Relaxed crystal structures

Sc4As2Se3 (Immm), relaxed in r2SCAN:
{"group": "Immm", "cell": {"a": 3.848, "b": 5.437, "c": 19.436}, "sites": [["Sc", "4i", 0, 0, 0.1999], ["Sc", "4i", 0, 0, 0.4024], ["Se", "2d", 0.5, 0, 0.5], ["Se", "4j", 0.5, 0, 0.1045], ["As", "4j", 0.5, 0, 0.3025]]}

Sc4As2Se3 (C2/m), no spin, relaxed in r2SCAN:
{"group": "I2/m", "cell": {"a": 8.72, "b": 5.441, "c": 8.598, "beta": 89.61}, "sites": [["Sc", "4i", 0.2112, 0, 0.3957], ["Sc", "4i", 0.5969, 0, 0.1975], ["As", "4i", 0.3059, 0, 0.1014], ["Se", "4i", 0.8953, 0, 0.3053], ["Se", "2b", 0, 0.5, 0]]}

ScIrSe3 (Pnma), relaxed in r2SCAN:
{"group": "Pnma", "cell": {"a": 6.708, "b": 9.319, "c": 6.442}, "sites": [["Sc", "4c", 0.1282, 0.25, 0.4461], ["Ir", "4a", 0, 0, 0], ["Se", "4c", 0.4586, 0.25, 0.6589], ["Se", "8d", 0.1802, 0.5723, 0.6744]]}

ScIrSe3 (P21/c), no spin, relaxed in r2SCAN:
{"group": "P2_1/n", "cell": {"a": 9.392, "b": 6.631, "c": 6.651, "beta": 90.75}, "sites": [["Ir", "4e", 0.0954, 0.0574, 0.2502], ["Sc", "4e", 0.9005, 0.4394, 0.2552], ["Se", "4e", 0.1722, 0.4101, 0.3833], ["Se", "4e", 0.852, 0.0867, 0.411], ["Se", "4e", 0.0081, 0.2312, 0.937]]}

ScRhSe (F-43m), relaxed in r2SCAN:
{"group": "F-43m", "cell": {"a": 6.049}, "sites": [["Sc", "4a", 0, 0, 0], ["Se", "4b", 0.5, 0.5, 0.5], ["Rh", "4c", 0.25, 0.25, 0.25]]}

Sc3AsSe3 (Pm-3m), relaxed in r2SCAN:
{"group": "Pm-3m", "cell": {"a": 5.412}, "sites": [["Sc", "3c", 0, 0.5, 0.5], ["As", "1b", 0.5, 0.5, 0.5], ["Se", "3d", 0.5, 0, 0]]}

Sc3IrSe3 (Pm-3m), relaxed in r2SCAN:
{"group": "Pm-3m", "cell": {"a": 5.378}, "sites": [["Sc", "3c", 0, 0.5, 0.5], ["Ir", "1b", 0.5, 0.5, 0.5], ["Se", "3d", 0.5, 0, 0]]}

Sc7As3Se6 (P4/mmm), relaxed in r2SCAN:
{"group": "P4/mmm", "cell": {"a": 11.546, "c": 5.417}, "sites": [["Sc", "1a", 0, 0, 0], ["Sc", "4j", 0.3304, 0.3304, 0], ["Sc", "4k", 0.1675, 0.1675, 0.5], ["Sc", "4o", 0.16, 0.5, 0.5], ["Sc", "1d", 0.5, 0.5, 0.5], ["As", "1c", 0.5, 0.5, 0], ["As", "1b", 0, 0, 0.5], ["As", "4k", 0.332, 0.332, 0.5], ["Se", "4j", 0.1656, 0.1656, 0], ["Se", "4n", 0.1718, 0.5, 0], ["Se", "4m", 0.334, 0, 0.5]]}

YScSe3 (Pnma), relaxed in PBEsol:
{"group": "Pnma", "cell": {"a": 7.281, "b": 9.79, "c": 6.537}, "sites": [["Y", "4c", 0.1132, 0.25, 0.4533], ["Sc", "4a", 0, 0, 0], ["Se", "4c", 0.457, 0.25, 0.6492], ["Se", "8d", 0.1795, 0.5702, 0.6662]]}

LiScSe2 (I41/amd), no spin, relaxed in r2SCAN:
{"group": "I4_1/amd", "origin": 1, "cell": {"a": 5.421, "c": 11.139}, "sites": [["Sc", "4a", 0, 0, 0], ["Li", "4b", 0, 0, 0.5], ["Se", "8e", 0, 0, 0.2409]]}

BeSc2Se4 (Pnma), relaxed in r2SCAN:
{"group": "Pnma", "cell": {"a": 13.275, "b": 7.704, "c": 6.18}, "sites": [["Sc", "4a", 0, 0, 0], ["Sc", "4c", 0.2581, 0.25, 1.0011], ["Be", "4c", 0.0871, 0.25, 0.4014], ["Se", "4c", 0.0889, 0.25, 0.7604], ["Se", "4c", 0.4296, 0.25, 0.2378], ["Se", "8d", 0.1651, 0.0165, 0.2558]]}

LaScSe3 (Pnma), relaxed in r2SCAN:
{"group": "Pnma", "cell": {"a": 7.551, "b": 10.064, "c": 6.829}, "sites": [["La", "4c", 0.1015, 0.25, 0.4612], ["Sc", "4a", 0, 0, 0], ["Se", "4c", 0.4686, 0.25, 0.6241], ["Se", "8d", 0.1864, 0.5594, 0.6766]]}
